Relaxed structures from a DFT study of Ag on Si's site in SiC (P63mc)

They can include metastable forms and reference structures, such as a clean host or a free molecule. Learned potentials proposed many of the starting structures, and made any amorphous part.

The perfect supercell (200 C and 200 Si atoms), relaxed in HSE06:
400
Lattice="15.3638 0 0 -7.6819 13.3055 0 0 0 20.1123" pbc="T T T"
Si 0 0 -0.001
Si 3.072 0 -0.001
Si 6.145 0 -0.001
Si 9.218 0 -0.001
Si 12.291 0 -0.001
Si -1.537 2.661 -0.001
Si 1.536 2.661 -0.001
Si 4.609 2.661 -0.001
Si 7.682 2.661 -0.001
Si 10.754 2.661 -0.001
Si -3.073 5.322 -0.001
Si 0 5.322 -0.001
Si 3.073 5.322 -0.001
Si 6.145 5.322 -0.001
Si 9.218 5.322 -0.001
Si -4.609 7.984 -0.001
Si -1.537 7.984 -0.001
Si 1.536 7.984 -0.001
Si 4.609 7.984 -0.001
Si 7.682 7.984 -0.001
Si -6.146 10.645 -0.001
Si -3.073 10.645 -0.001
Si 0 10.645 -0.001
Si 3.072 10.645 -0.001
Si 6.145 10.645 -0.001
C 0 0 1.885
C 3.073 0 1.885
C 6.145 0 1.885
C 9.218 0 1.885
C 12.291 0 1.885
C -1.537 2.661 1.885
C 1.536 2.661 1.885
C 4.609 2.661 1.885
C 7.682 2.661 1.885
C 10.754 2.661 1.885
C -3.073 5.322 1.885
C 0 5.322 1.885
C 3.073 5.322 1.885
C 6.145 5.322 1.885
C 9.218 5.322 1.885
C -4.609 7.984 1.885
C -1.537 7.984 1.885
C 1.536 7.984 1.885
C 4.609 7.984 1.885
C 7.682 7.984 1.885
C -6.146 10.645 1.885
C -3.073 10.645 1.885
C 0 10.645 1.885
C 3.073 10.645 1.885
C 6.145 10.645 1.885
Si 0 1.774 2.514
Si 3.073 1.774 2.514
Si 6.145 1.774 2.514
Si 9.218 1.774 2.514
Si 12.291 1.774 2.514
Si -1.537 4.435 2.514
Si 1.536 4.435 2.514
Si 4.609 4.435 2.514
Si 7.682 4.435 2.514
Si 10.754 4.435 2.514
Si -3.073 7.096 2.514
Si 0 7.096 2.514
Si 3.073 7.096 2.514
Si 6.145 7.096 2.514
Si 9.218 7.096 2.514
Si -4.609 9.758 2.514
Si -1.537 9.758 2.514
Si 1.536 9.758 2.514
Si 4.609 9.758 2.514
Si 7.682 9.758 2.514
Si -6.146 12.419 2.514
Si -3.073 12.419 2.514
Si 0 12.419 2.514
Si 3.073 12.419 2.514
Si 6.145 12.419 2.514
C 0 1.774 4.406
C 3.073 1.774 4.406
C 6.145 1.774 4.406
C 9.218 1.774 4.406
C 12.291 1.774 4.406
C -1.537 4.435 4.406
C 1.536 4.435 4.406
C 4.609 4.435 4.406
C 7.682 4.435 4.406
C 10.754 4.435 4.406
C -3.073 7.096 4.406
C 0 7.096 4.406
C 3.073 7.096 4.406
C 6.145 7.096 4.406
C 9.218 7.096 4.406
C -4.609 9.758 4.406
C -1.537 9.758 4.406
C 1.536 9.758 4.406
C 4.609 9.758 4.406
C 7.682 9.758 4.406
C -6.146 12.419 4.406
C -3.073 12.419 4.406
C 0 12.419 4.406
C 3.073 12.419 4.406
C 6.145 12.419 4.406
Si 0 0 5.027
Si 3.073 0 5.027
Si 6.145 0 5.027
Si 9.218 0 5.027
Si 12.291 0 5.027
Si -1.537 2.661 5.027
Si 1.536 2.661 5.027
Si 4.609 2.661 5.027
Si 7.682 2.661 5.027
Si 10.754 2.661 5.027
Si -3.073 5.322 5.027
Si 0 5.322 5.027
Si 3.073 5.322 5.027
Si 6.145 5.322 5.027
Si 9.218 5.322 5.027
Si -4.609 7.983 5.027
Si -1.537 7.983 5.027
Si 1.536 7.984 5.027
Si 4.609 7.984 5.027
Si 7.682 7.983 5.027
Si -6.146 10.645 5.027
Si -3.073 10.645 5.027
Si 0 10.645 5.027
Si 3.073 10.645 5.027
Si 6.145 10.645 5.027
C 0 0 6.913
C 3.073 0 6.913
C 6.145 0 6.913
C 9.218 0 6.913
C 12.291 0 6.913
C -1.537 2.661 6.913
C 1.536 2.661 6.913
C 4.609 2.661 6.913
C 7.682 2.661 6.913
C 10.754 2.661 6.913
C -3.073 5.322 6.913
C 0 5.322 6.913
C 3.073 5.322 6.913
C 6.145 5.322 6.913
C 9.218 5.322 6.913
C -4.609 7.983 6.913
C -1.537 7.983 6.913
C 1.536 7.983 6.914
C 4.609 7.983 6.913
C 7.682 7.983 6.913
C -6.146 10.645 6.913
C -3.073 10.645 6.913
C 0 10.645 6.914
C 3.073 10.645 6.914
C 6.145 10.645 6.913
Si 1.536 0.887 7.542
Si 4.609 0.887 7.542
Si 7.682 0.887 7.542
Si 10.754 0.887 7.542
Si 13.827 0.887 7.542
Si 0 3.548 7.542
Si 3.073 3.548 7.542
Si 6.145 3.548 7.542
Si 9.218 3.548 7.542
Si 12.291 3.548 7.542
Si -1.537 6.209 7.542
Si 1.536 6.209 7.542
Si 4.609 6.209 7.542
Si 7.682 6.209 7.542
Si 10.754 6.209 7.542
Si -3.073 8.871 7.542
Si 0 8.871 7.542
Si 3.073 8.871 7.542
Si 6.145 8.871 7.542
Si 9.218 8.871 7.542
Si -4.609 11.532 7.542
Si -1.537 11.532 7.542
Si 1.536 11.532 7.542
Si 4.609 11.532 7.542
Si 7.682 11.532 7.542
C 1.536 0.887 9.434
C 4.609 0.887 9.434
C 7.682 0.887 9.434
C 10.754 0.887 9.434
C 13.827 0.887 9.434
C 0 3.548 9.434
C 3.073 3.548 9.434
C 6.145 3.548 9.434
C 9.218 3.548 9.434
C 12.291 3.548 9.434
C -1.537 6.209 9.434
C 1.536 6.209 9.434
C 4.609 6.209 9.434
C 7.682 6.209 9.434
C 10.754 6.209 9.434
C -3.073 8.871 9.434
C 0 8.871 9.434
C 3.073 8.871 9.434
C 6.145 8.871 9.434
C 9.218 8.871 9.434
C -4.609 11.532 9.434
C -1.537 11.532 9.434
C 1.536 11.532 9.434
C 4.609 11.532 9.434
C 7.682 11.532 9.434
Si 0 0 10.055
Si 3.073 0 10.055
Si 6.145 0 10.055
Si 9.218 0 10.055
Si 12.291 0 10.055
Si -1.537 2.661 10.055
Si 1.536 2.661 10.055
Si 4.609 2.661 10.055
Si 7.682 2.661 10.055
Si 10.754 2.661 10.055
Si -3.073 5.322 10.055
Si 0 5.322 10.055
Si 3.073 5.322 10.055
Si 6.145 5.322 10.055
Si 9.218 5.322 10.055
Si -4.609 7.983 10.055
Si -1.537 7.983 10.055
Si 1.536 7.983 10.055
Si 4.609 7.983 10.055
Si 7.682 7.983 10.055
Si -6.146 10.645 10.055
Si -3.073 10.645 10.055
Si 0 10.645 10.055
Si 3.073 10.645 10.055
Si 6.145 10.645 10.055
C 0 0 11.942
C 3.073 0 11.942
C 6.145 0 11.942
C 9.218 0 11.942
C 12.291 0 11.942
C -1.537 2.661 11.942
C 1.536 2.661 11.942
C 4.609 2.661 11.942
C 7.682 2.661 11.942
C 10.754 2.661 11.942
C -3.073 5.322 11.942
C 0 5.322 11.942
C 3.072 5.322 11.942
C 6.145 5.322 11.942
C 9.218 5.322 11.942
C -4.609 7.983 11.942
C -1.537 7.983 11.942
C 1.536 7.983 11.942
C 4.609 7.983 11.942
C 7.682 7.983 11.942
C -6.146 10.645 11.942
C -3.073 10.645 11.942
C 0 10.645 11.942
C 3.072 10.645 11.942
C 6.145 10.645 11.942
Si 0 1.774 12.57
Si 3.073 1.774 12.57
Si 6.145 1.774 12.57
Si 9.218 1.774 12.57
Si 12.291 1.774 12.57
Si -1.537 4.435 12.57
Si 1.536 4.435 12.57
Si 4.609 4.435 12.57
Si 7.682 4.435 12.57
Si 10.754 4.435 12.57
Si -3.073 7.096 12.57
Si 0 7.096 12.57
Si 3.072 7.096 12.57
Si 6.145 7.096 12.57
Si 9.218 7.096 12.57
Si -4.609 9.758 12.57
Si -1.537 9.758 12.57
Si 1.536 9.758 12.57
Si 4.609 9.758 12.57
Si 7.682 9.758 12.57
Si -6.146 12.419 12.57
Si -3.073 12.419 12.57
Si 0 12.419 12.57
Si 3.072 12.419 12.57
Si 6.145 12.419 12.57
C 0 1.774 14.462
C 3.072 1.774 14.462
C 6.145 1.774 14.462
C 9.218 1.774 14.462
C 12.291 1.774 14.462
C -1.537 4.435 14.462
C 1.536 4.435 14.462
C 4.609 4.435 14.462
C 7.682 4.435 14.462
C 10.754 4.435 14.462
C -3.073 7.096 14.462
C 0 7.096 14.462
C 3.072 7.096 14.462
C 6.145 7.096 14.462
C 9.218 7.096 14.462
C -4.609 9.758 14.462
C -1.537 9.758 14.462
C 1.536 9.758 14.462
C 4.609 9.758 14.462
C 7.682 9.758 14.462
C -6.146 12.419 14.462
C -3.073 12.419 14.462
C 0 12.419 14.462
C 3.072 12.419 14.462
C 6.145 12.419 14.462
Si 0 0 15.083
Si 3.072 0 15.083
Si 6.145 0 15.083
Si 9.218 0 15.083
Si 12.291 0 15.083
Si -1.537 2.661 15.083
Si 1.536 2.661 15.083
Si 4.609 2.661 15.083
Si 7.682 2.661 15.083
Si 10.754 2.661 15.083
Si -3.073 5.322 15.083
Si 0 5.322 15.083
Si 3.072 5.322 15.083
Si 6.145 5.322 15.083
Si 9.218 5.322 15.083
Si -4.609 7.983 15.083
Si -1.537 7.984 15.083
Si 1.536 7.984 15.083
Si 4.609 7.984 15.083
Si 7.682 7.984 15.083
Si -6.146 10.645 15.083
Si -3.073 10.645 15.083
Si 0 10.645 15.083
Si 3.072 10.645 15.083
Si 6.145 10.645 15.083
C 0 0 16.97
C 3.072 0 16.97
C 6.145 0 16.97
C 9.218 0 16.97
C 12.291 0 16.97
C -1.537 2.661 16.97
C 1.536 2.661 16.97
C 4.609 2.661 16.97
C 7.682 2.661 16.97
C 10.754 2.661 16.97
C -3.073 5.322 16.97
C 0 5.322 16.97
C 3.072 5.322 16.97
C 6.145 5.322 16.97
C 9.218 5.322 16.97
C -4.609 7.984 16.97
C -1.537 7.983 16.97
C 1.536 7.984 16.97
C 4.609 7.984 16.97
C 7.682 7.984 16.97
C -6.146 10.645 16.97
C -3.073 10.645 16.97
C 0 10.645 16.97
C 3.072 10.645 16.97
C 6.145 10.645 16.97
Si 1.536 0.887 17.598
Si 4.609 0.887 17.598
Si 7.682 0.887 17.598
Si 10.754 0.887 17.598
Si 13.827 0.887 17.598
Si 0 3.548 17.598
Si 3.072 3.548 17.598
Si 6.145 3.548 17.598
Si 9.218 3.548 17.598
Si 12.291 3.548 17.598
Si -1.537 6.209 17.598
Si 1.536 6.209 17.598
Si 4.609 6.209 17.598
Si 7.682 6.209 17.598
Si 10.754 6.209 17.598
Si -3.073 8.871 17.598
Si 0 8.871 17.598
Si 3.072 8.871 17.598
Si 6.145 8.871 17.598
Si 9.218 8.871 17.598
Si -4.609 11.532 17.598
Si -1.537 11.532 17.598
Si 1.536 11.532 17.598
Si 4.609 11.532 17.598
Si 7.682 11.532 17.598
C 1.536 0.887 19.49
C 4.609 0.887 19.49
C 7.682 0.887 19.49
C 10.754 0.887 19.49
C 13.827 0.887 19.49
C 0 3.548 19.49
C 3.072 3.548 19.49
C 6.145 3.548 19.49
C 9.218 3.548 19.49
C 12.291 3.548 19.49
C -1.537 6.209 19.49
C 1.536 6.209 19.49
C 4.609 6.209 19.49
C 7.682 6.209 19.49
C 10.754 6.209 19.49
C -3.073 8.871 19.49
C 0 8.871 19.49
C 3.072 8.871 19.49
C 6.145 8.871 19.49
C 9.218 8.871 19.49
C -4.609 11.532 19.49
C -1.537 11.532 19.49
C 1.536 11.532 19.49
C 4.609 11.532 19.49
C 7.682 11.532 19.49

A periodic cell (1 Ag, 200 C and 199 Si atoms, charge +1, net moment 2 μB), relaxed in HSE06:
400
Lattice="15.3638 0 0 -7.6819 13.3055 0 0 0 20.1123" pbc="T T T"
C 1.539 2.658 1.879
C 4.614 2.662 1.876
C 7.682 2.661 1.882
C 10.749 2.662 1.876
C 13.824 2.658 1.879
C 0 5.321 1.881
C 3.076 5.322 1.881
C 6.146 5.322 1.884
C 9.217 5.322 1.884
C 12.288 5.322 1.881
C -1.539 7.983 1.881
C 1.539 7.983 1.881
C 4.61 7.983 1.885
C 7.682 7.983 1.885
C 10.753 7.983 1.885
C -6.146 10.644 1.885
C -3.073 10.642 1.883
C 0 10.643 1.883
C 3.072 10.642 1.883
C 6.145 10.644 1.885
C -7.682 13.303 1.882
C -4.608 13.3 1.877
C -1.536 13.304 1.882
C 1.535 13.304 1.882
C 4.607 13.3 1.877
Si 0 1.77 2.5
Si 3.083 1.768 2.491
Si 6.148 1.772 2.507
Si 9.215 1.772 2.507
Si 12.28 1.768 2.49
Si -1.542 4.435 2.496
Si 1.542 4.435 2.496
Si 4.612 4.434 2.508
Si 7.682 4.434 2.511
Si 10.752 4.434 2.508
Si -3.076 7.096 2.509
Si 0 7.1 2.493
Si 3.075 7.096 2.509
Si 6.146 7.096 2.512
Si 9.217 7.096 2.512
Si -4.61 9.757 2.511
Si -1.537 9.757 2.508
Si 1.536 9.757 2.508
Si 4.609 9.757 2.511
Si 7.682 9.757 2.512
Si -6.145 12.417 2.508
Si -3.071 12.416 2.507
Si 0 12.417 2.509
Si 3.07 12.416 2.507
Si 6.145 12.417 2.508
C 0 1.774 4.398
C 3.095 1.761 4.375
C 6.15 1.77 4.4
C 9.213 1.77 4.4
C 12.268 1.761 4.375
C -1.544 4.434 4.394
C 1.543 4.434 4.394
C 4.611 4.433 4.404
C 7.682 4.434 4.404
C 10.753 4.433 4.404
C -3.075 7.095 4.405
C 0 7.111 4.389
C 3.074 7.095 4.405
C 6.146 7.096 4.406
C 9.217 7.096 4.406
C -4.61 9.757 4.405
C -1.536 9.756 4.402
C 1.536 9.756 4.402
C 4.609 9.757 4.405
C 7.682 9.758 4.406
C -6.145 12.42 4.404
C -3.069 12.414 4.401
C 0 12.415 4.403
C 3.069 12.414 4.401
C 6.145 12.42 4.404
Si 0 -0.001 5.022
Si 1.556 2.651 4.973
Si 4.619 2.658 5.018
Si 7.682 2.659 5.023
Si 10.744 2.658 5.018
Si 13.807 2.651 4.973
Si 0 5.32 4.964
Si 3.079 5.323 5.022
Si 6.148 5.322 5.025
Si 9.215 5.322 5.025
Si 12.284 5.323 5.022
Si -1.542 7.985 5.018
Si 1.541 7.985 5.018
Si 4.612 7.984 5.025
Si 7.682 7.984 5.026
Si 10.751 7.984 5.025
Si -6.146 10.644 5.025
Si -3.073 10.642 5.022
Si 0 10.643 5.024
Si 3.073 10.642 5.022
Si 6.146 10.644 5.025
Si -4.604 13.3 5.015
Si -1.535 13.303 5.023
Si 1.534 13.303 5.023
Si 4.603 13.3 5.015
C 1.754 2.564 6.815
C 13.609 2.564 6.815
C 0 5.532 6.829
C 0 0.004 6.914
C 4.645 2.657 6.908
C 7.682 2.658 6.91
C 10.718 2.657 6.908
C 3.084 5.324 6.914
C 6.15 5.324 6.913
C 9.213 5.324 6.913
C 12.279 5.324 6.914
C -1.54 7.998 6.908
C 1.539 7.998 6.908
C 4.613 7.985 6.914
C 7.682 7.986 6.913
C 10.75 7.985 6.914
C -6.147 10.646 6.913
C -3.069 10.644 6.909
C 0 10.643 6.912
C 3.068 10.644 6.909
C 6.146 10.646 6.913
C -4.59 13.292 6.906
C -1.532 13.301 6.91
C 1.532 13.301 6.91
C 4.589 13.292 6.906
Si 4.621 0.885 7.543
Si 7.682 0.885 7.542
Si 10.742 0.885 7.543
Ag 0 3.526 7.534
Si 6.162 3.552 7.545
Si 9.201 3.552 7.545
Si 4.622 6.215 7.545
Si 7.682 6.214 7.544
Si 10.741 6.215 7.545
Si -3.086 8.875 7.548
Si 0 8.876 7.548
Si 3.085 8.875 7.548
Si 6.149 8.872 7.544
Si 9.214 8.872 7.544
Si -4.608 11.521 7.546
Si -1.534 11.531 7.543
Si 1.534 11.531 7.543
Si 4.608 11.521 7.546
Si 7.682 11.528 7.545
Si 1.549 0.855 7.552
Si 13.815 0.855 7.552
Si 3.128 3.556 7.551
Si 12.236 3.556 7.551
Si -1.581 6.226 7.565
Si 1.58 6.226 7.565
C 1.539 0.889 9.437
C 4.611 0.888 9.434
C 7.682 0.888 9.434
C 10.752 0.888 9.434
C 13.824 0.889 9.437
C 3.082 3.55 9.437
C 12.281 3.55 9.437
C 6.149 3.55 9.435
C 9.214 3.55 9.435
C -1.54 6.213 9.443
C 1.539 6.213 9.443
C 4.611 6.211 9.436
C 7.682 6.212 9.435
C 10.752 6.211 9.436
C -3.075 8.872 9.436
C 0 8.871 9.436
C 3.075 8.872 9.436
C 6.146 8.873 9.435
C 9.217 8.873 9.435
C -4.609 11.532 9.435
C -1.536 11.531 9.434
C 1.536 11.531 9.434
C 4.609 11.532 9.435
C 7.682 11.535 9.435
C 0 3.559 9.68
Si 0 0.001 10.063
Si 6.148 0 10.058
Si 9.216 0 10.058
Si 1.569 2.651 10.088
Si 4.619 2.659 10.062
Si 7.682 2.661 10.06
Si 10.744 2.659 10.062
Si 13.794 2.651 10.088
Si 3.08 5.324 10.066
Si 6.148 5.324 10.06
Si 9.215 5.324 10.06
Si 12.283 5.324 10.066
Si 0 5.359 10.099
Si -1.539 7.993 10.064
Si 1.538 7.993 10.064
Si 4.612 7.986 10.061
Si 7.682 7.985 10.059
Si 10.751 7.986 10.061
Si -6.146 10.646 10.059
Si -3.072 10.647 10.059
Si 0 10.647 10.059
Si 3.072 10.647 10.059
Si 6.146 10.646 10.059
Si -4.603 13.304 10.06
Si 4.602 13.304 10.06
C 0 0.003 11.944
C 3.074 0 11.944
C 6.146 0 11.942
C 9.218 0 11.942
C 12.289 0 11.944
C 4.612 2.661 11.945
C 7.682 2.662 11.943
C 10.751 2.661 11.945
C -3.074 5.324 11.947
C 3.073 5.324 11.947
C 6.146 5.324 11.943
C 9.217 5.324 11.943
C -4.61 7.985 11.944
C -1.537 7.987 11.946
C 1.537 7.987 11.946
C 4.61 7.985 11.944
C 7.682 7.985 11.943
C -6.146 10.646 11.943
C -3.073 10.646 11.943
C 0 10.645 11.943
C 3.073 10.646 11.943
C 6.145 10.646 11.943
C 1.547 2.658 11.969
C 13.816 2.658 11.969
C 0 5.34 11.976
Si 0 1.773 12.582
Si 3.084 1.77 12.586
Si 6.148 1.774 12.574
Si 9.215 1.774 12.574
Si 12.28 1.77 12.586
Si -1.54 4.439 12.584
Si 1.54 4.439 12.584
Si 4.612 4.436 12.576
Si 7.682 4.436 12.573
Si 10.751 4.436 12.576
Si -3.075 7.1 12.576
Si 0 7.112 12.59
Si 3.074 7.1 12.576
Si 6.146 7.098 12.573
Si 9.217 7.098 12.573
Si -4.61 9.759 12.573
Si -1.538 9.762 12.575
Si 1.537 9.762 12.575
Si 4.609 9.759 12.573
Si 7.682 9.759 12.573
Si -6.145 12.419 12.574
Si -3.071 12.418 12.574
Si 0 12.419 12.573
Si 3.071 12.418 12.574
Si 6.144 12.419 12.574
C 0 1.775 14.468
C 3.076 1.773 14.471
C 6.146 1.774 14.464
C 9.217 1.774 14.464
C 12.287 1.773 14.471
C -1.538 4.437 14.47
C 1.537 4.437 14.47
C 4.609 4.436 14.465
C 7.682 4.436 14.463
C 10.754 4.436 14.465
C -3.073 7.098 14.465
C 0 7.103 14.474
C 3.072 7.098 14.465
C 6.145 7.097 14.463
C 9.218 7.097 14.463
C -4.61 9.758 14.463
C -1.537 9.759 14.464
C 1.536 9.759 14.464
C 4.609 9.758 14.463
C 7.682 9.758 14.463
C -6.146 12.42 14.463
C -3.073 12.419 14.463
C 0 12.419 14.463
C 3.072 12.419 14.463
C 6.145 12.42 14.463
Si 0 -0.001 15.086
Si 6.146 0 15.085
Si 9.218 0 15.085
Si 1.538 2.661 15.088
Si 4.612 2.662 15.088
Si 7.682 2.662 15.085
Si 10.751 2.662 15.088
Si 13.826 2.661 15.088
Si -3.075 5.324 15.088
Si 0 5.325 15.089
Si 3.074 5.324 15.088
Si 6.146 5.323 15.085
Si 9.217 5.323 15.085
Si -4.611 7.985 15.085
Si -1.539 7.987 15.089
Si 1.538 7.987 15.089
Si 4.61 7.985 15.085
Si 7.682 7.984 15.085
Si -6.146 10.645 15.084
Si -3.073 10.645 15.085
Si 0 10.646 15.085
Si 3.073 10.645 15.085
Si 6.146 10.645 15.084
Si -4.608 13.304 15.087
Si 4.608 13.304 15.087
C 0 -0.001 16.97
C 3.073 -0.001 16.971
C 6.145 0 16.969
C 9.218 0 16.969
C 12.29 -0.001 16.971
C -1.537 2.661 16.971
C 1.537 2.661 16.971
C 4.61 2.662 16.971
C 7.682 2.661 16.969
C 10.753 2.662 16.971
C -3.074 5.323 16.971
C 0 5.323 16.972
C 3.074 5.323 16.971
C 6.146 5.323 16.969
C 9.217 5.323 16.969
C -4.61 7.984 16.97
C -1.538 7.984 16.973
C 1.537 7.984 16.973
C 4.61 7.984 16.97
C 7.682 7.984 16.97
C -6.146 10.644 16.969
C -3.073 10.644 16.97
C 0 10.645 16.97
C 3.073 10.644 16.97
C 6.146 10.644 16.969
Si 1.536 0.886 17.597
Si 4.61 0.887 17.597
Si 7.682 0.887 17.597
Si 10.754 0.887 17.597
Si 13.827 0.886 17.597
Si 0 3.548 17.597
Si 3.074 3.548 17.597
Si 6.147 3.549 17.597
Si 9.217 3.549 17.597
Si 12.29 3.548 17.597
Si -1.538 6.21 17.598
Si 1.537 6.21 17.598
Si 4.61 6.21 17.598
Si 7.682 6.21 17.598
Si 10.753 6.21 17.598
Si -3.075 8.871 17.598
Si 0 8.871 17.598
Si 3.074 8.871 17.598
Si 6.146 8.871 17.598
Si 9.217 8.871 17.598
Si -4.61 11.53 17.597
Si -1.537 11.531 17.597
Si 1.536 11.531 17.597
Si 4.609 11.53 17.597
Si 7.682 11.531 17.598
C 1.536 0.885 19.488
C 4.609 0.886 19.488
C 7.682 0.887 19.488
C 10.754 0.886 19.488
C 13.827 0.885 19.488
C 0 3.547 19.488
C 3.073 3.548 19.488
C 6.147 3.549 19.487
C 9.216 3.549 19.487
C 12.29 3.548 19.488
C -1.537 6.209 19.489
C 1.537 6.209 19.489
C 4.61 6.21 19.489
C 7.682 6.21 19.49
C 10.753 6.21 19.489
C -3.074 8.87 19.489
C 0 8.87 19.49
C 3.074 8.87 19.489
C 6.146 8.87 19.49
C 9.218 8.87 19.49
C -4.61 11.529 19.488
C -1.537 11.53 19.489
C 1.536 11.53 19.489
C 4.609 11.529 19.488
C 7.682 11.53 19.489
Si 6.146 -0.001 20.107
Si 9.217 -0.001 20.107
Si 1.537 2.66 20.104
Si 4.612 2.662 20.104
Si 7.682 2.661 20.107
Si 10.751 2.662 20.104
Si 13.826 2.66 20.104
Si 0 5.321 20.103
Si 3.075 5.322 20.106
Si 6.146 5.322 20.109
Si 9.217 5.322 20.109
Si 12.288 5.322 20.106
Si -4.611 7.983 20.109
Si -1.538 7.983 20.105
Si 1.538 7.983 20.105
Si 4.61 7.983 20.109
Si 7.682 7.983 20.11
Si -6.146 10.643 20.109
Si -3.073 10.643 20.108
Si 0 10.644 20.108
Si 3.073 10.643 20.108
Si 6.145 10.643 20.109
Si -7.682 13.304 20.106
Si -4.609 13.302 20.104
Si 4.608 13.302 20.104
